Relaxed structures: Pnma LaYO3(110) on Pbcn MgNb2O6(100)

1 cell of LaYO3(110) on 2 of MgNb2O6(100), with [001] along [010]; the film is strained by −3.1% and −3.9% in the plane and +3.1% along its normal. The learned potential PET-MAD placed the film on the substrate, for up to three pairs of terminations. DFT then relaxed up to 6 Å on each side of the interface, with the rest of the substrate held and the rest of the film rigid, and the same atoms of each slab alone.

The interface (16 La, 12 Mg, 24 Nb, 120 O and 16 Y atoms), relaxed in r2SCAN+rVV10:
188
Lattice="0 5.6844 0 -10.0287 0 0 0 0 56" pbc="T T F"
Mg -6.031 4.141 7.165
Mg -1.016 4.141 7.165
O -6.835 2.431 7.504
O -1.82 2.431 7.504
O -9.977 0.307 7.723
O -4.963 0.307 7.723
O -9.361 3.428 7.682
O -4.347 3.428 7.682
O -7.368 5.32 7.782
O -2.354 5.32 7.782
Nb -6.323 1.192 8.672
Nb -1.309 1.192 8.672
Nb -8.807 4.658 8.846
Nb -3.793 4.658 8.846
O -7.974 0.807 9.908
O -2.959 0.807 9.908
O -5.458 4.962 9.987
O -0.444 4.962 9.987
O -5.413 2.15 10.125
O -0.399 2.15 10.125
O -7.903 3.562 10.164
O -2.888 3.562 10.164
Nb -8.795 1.805 11.355
Nb -3.781 1.805 11.355
Nb -6.276 3.886 11.365
Nb -1.262 3.886 11.365
O -7.161 2.243 12.27
O -2.147 2.243 12.27
O -9.669 3.442 12.27
O -4.654 3.442 12.27
O -9.587 0.645 12.493
O -4.572 0.645 12.493
O -7.08 5.04 12.493
O -2.065 5.04 12.493
Mg -6.268 0.938 13.614
Mg -1.254 0.938 13.614
Mg -8.775 4.747 13.614
Mg -3.761 4.747 13.614
O -7.963 0.645 14.735
O -2.949 0.645 14.735
O -5.456 5.04 14.735
O -0.442 5.04 14.735
O -5.375 2.243 14.959
O -0.36 2.243 14.959
O -7.882 3.442 14.959
O -2.867 3.442 14.959
Nb -8.765 1.794 15.87
Nb -3.751 1.794 15.87
Nb -6.258 3.89 15.87
Nb -1.244 3.89 15.87
O -7.118 2.14 17.07
O -2.104 2.14 17.07
O -9.625 3.544 17.07
O -4.611 3.544 17.07
O -9.625 0.702 17.236
O -4.611 0.702 17.236
O -7.118 4.982 17.236
O -2.104 4.982 17.236
Nb -6.258 1.048 18.436
Nb -1.244 1.048 18.436
Nb -8.765 4.636 18.436
Nb -3.751 4.636 18.436
O -7.882 0.6 19.348
O -2.867 0.6 19.348
O -5.375 5.085 19.348
O -0.36 5.085 19.348
O -5.456 2.197 19.572
O -0.442 2.197 19.572
O -7.963 3.487 19.572
O -2.949 3.487 19.572
Mg -8.775 1.904 20.692
Mg -3.761 1.904 20.692
Mg -6.268 3.78 20.692
Mg -1.254 3.78 20.692
O -7.08 2.197 21.813
O -2.065 2.197 21.813
O -9.587 3.487 21.813
O -4.572 3.487 21.813
O -9.669 0.6 22.037
O -4.654 0.6 22.037
O -7.161 5.085 22.037
O -2.147 5.085 22.037
Nb -1.273 1.037 22.941
Nb -8.763 4.635 22.93
Nb -6.255 1.082 22.969
Nb -3.807 4.659 22.952
O -7.87 0.68 24.118
O -2.919 0.723 24.171
O -5.417 5.028 24.18
O -0.393 4.963 24.155
O -0.402 2.088 24.318
O -5.433 2.23 24.301
O -2.902 3.562 24.309
O -7.958 3.622 24.375
Nb -8.725 1.725 25.489
Nb -3.818 1.846 25.505
Nb -1.285 3.877 25.459
Nb -6.319 3.963 25.642
O -7.182 2.312 26.377
O -2.263 2.324 26.504
O -9.826 3.157 26.481
O -4.641 3.546 26.47
O -9.286 0.404 26.585
O -4.658 0.775 26.645
O -1.964 5.053 26.643
O -6.994 4.898 27.028
Mg -3.753 5.039 27.496
Mg -8.767 4.211 27.705
La -0.779 1.224 28.275
O -8.49 2.634 28.935
O -0.087 4.864 29
O -2.963 0.144 29.108
Y -6.966 1.351 29.734
Y -2.001 4.073 29.966
O -1.054 2.153 30.438
O -3.849 3.238 30.692
La -8.878 3.904 30.911
O -5.586 0.287 31.134
O -8.408 0.52 31.157
O -6.824 2.854 31.221
La -3.442 1.121 31.34
O -1.342 4.986 31.735
Y -5.262 4.051 32.199
Y -0.243 1.141 32.305
O -9.226 2.91 33.022
La -7.051 1.268 33.249
O -2.087 1.869 33.29
O -3.77 5.085 33.525
O -4.999 2.291 33.605
O -6.717 4.718 33.82
La -1.71 4.075 33.919
O -9.68 0.077 34.166
Y -3.53 1.151 34.843
Y -8.543 3.994 34.844
O -7.435 2.19 35.491
O -0.391 3.262 35.813
La -5.393 3.893 35.847
O -2.022 0.066 36.057
O -3.342 2.917 36.172
O -4.974 0.416 36.419
La -9.991 1.053 36.382
O -7.956 5.044 36.737
Y -6.846 1.151 37.389
Y -1.831 3.995 37.39
O -5.736 2.945 38.043
La -3.702 1.251 38.396
O -8.718 1.885 38.36
O -0.321 5.069 38.613
O -1.638 2.234 38.716
La -8.295 4.091 38.932
O -3.272 4.726 38.967
O -6.255 0.111 39.286
Y -0.133 1.151 39.937
Y -5.146 3.994 39.938
O -4.038 2.19 40.585
O -7.022 3.262 40.907
La -1.996 3.893 40.942
O -8.653 0.066 41.151
O -9.973 2.917 41.266
O -1.576 0.416 41.513
La -6.594 1.053 41.477
O -4.559 5.044 41.832
Y -3.449 1.151 42.483
Y -8.463 3.995 42.484
O -2.338 2.945 43.137
O -5.313 1.902 43.432
La -0.283 1.242 43.464
O -6.957 5.15 43.655
O -8.263 2.213 43.784
La -4.937 4.101 44.008
O -9.924 4.713 44.032
O -2.782 0.126 44.375
Y -1.761 3.981 44.992
Y -6.721 1.201 45.076
O -0.611 2.188 45.687
La -8.638 3.996 45.998
O -5.12 0.049 46.133
O -6.496 3.153 46.064
O -3.605 3.231 46.091
O -8.129 0.425 46.599
La -3.022 0.985 46.653
O -1.06 5.141 46.877
Y -5.08 4.092 47.414
Y -9.863 1.325 47.504
O -9.303 3.31 48.177
O -1.753 1.888 48.53
O -3.479 4.951 48.536
La -1.448 4.035 48.899

The strained slab of Pnma LaYO3(110) alone (16 La, 48 O and 16 Y atoms), relaxed in r2SCAN+rVV10:
80
Lattice="0 5.6844 0 -10.0287 0 0 0 0 33.6" pbc="T T F"
La -0.461 1.173 6.638
O -8.453 2.149 6.912
O -0.218 4.679 6.895
O -2.679 0.47 7.277
Y -2.137 4.163 7.926
Y -6.872 1.277 8.032
O -0.909 2.317 8.611
O -3.868 3.272 8.84
La -8.966 3.833 8.805
O -8.407 0.42 9.293
O -6.862 2.898 9.33
O -5.498 0.313 9.403
La -3.336 1.159 9.471
O -1.335 5.052 9.734
Y -5.258 4.046 10.375
Y -0.183 1.142 10.469
O -9.209 2.976 11.085
La -7.035 1.261 11.439
O -2.041 1.867 11.435
O -3.716 5.065 11.665
O -5.002 2.305 11.788
La -1.659 4.085 11.988
O -6.673 4.742 12.014
O -9.626 0.107 12.317
Y -3.51 1.149 12.977
Y -8.523 3.991 12.979
O -7.415 2.187 13.625
O -0.371 3.26 13.947
La -5.373 3.891 13.982
O -2.002 0.063 14.191
O -3.322 2.914 14.306
La -9.971 1.05 14.517
O -4.954 0.413 14.553
O -7.936 5.041 14.872
Y -6.826 1.148 15.524
Y -1.811 3.992 15.524
O -5.716 2.942 16.177
La -3.682 1.248 16.53
O -8.698 1.882 16.494
O -0.301 5.066 16.747
O -1.619 2.231 16.851
La -8.276 4.089 17.066
O -3.252 4.724 17.102
O -6.235 0.109 17.42
Y -0.113 1.149 18.071
Y -5.126 3.991 18.073
O -4.018 2.187 18.719
O -7.002 3.26 19.041
La -1.976 3.891 19.076
O -8.633 0.063 19.285
O -9.953 2.914 19.4
O -1.557 0.413 19.647
La -6.574 1.05 19.611
O -4.539 5.041 19.966
Y -3.429 1.148 20.618
Y -8.443 3.992 20.619
O -2.319 2.942 21.271
La -0.264 1.24 21.598
O -5.293 1.9 21.567
O -6.938 5.147 21.789
O -8.243 2.211 21.919
La -4.917 4.099 22.142
O -9.905 4.711 22.166
O -2.762 0.123 22.509
Y -1.741 3.979 23.126
Y -6.702 1.199 23.211
O -0.591 2.185 23.821
La -8.619 3.993 24.132
O -6.476 3.151 24.198
O -3.585 3.228 24.225
O -5.101 0.046 24.268
O -8.109 0.423 24.733
La -3.002 0.983 24.787
O -1.04 5.138 25.011
Y -5.06 4.089 25.548
Y -9.843 1.322 25.638
O -9.284 3.308 26.311
O -1.734 1.886 26.664
O -3.459 4.948 26.67
La -1.428 4.033 27.034
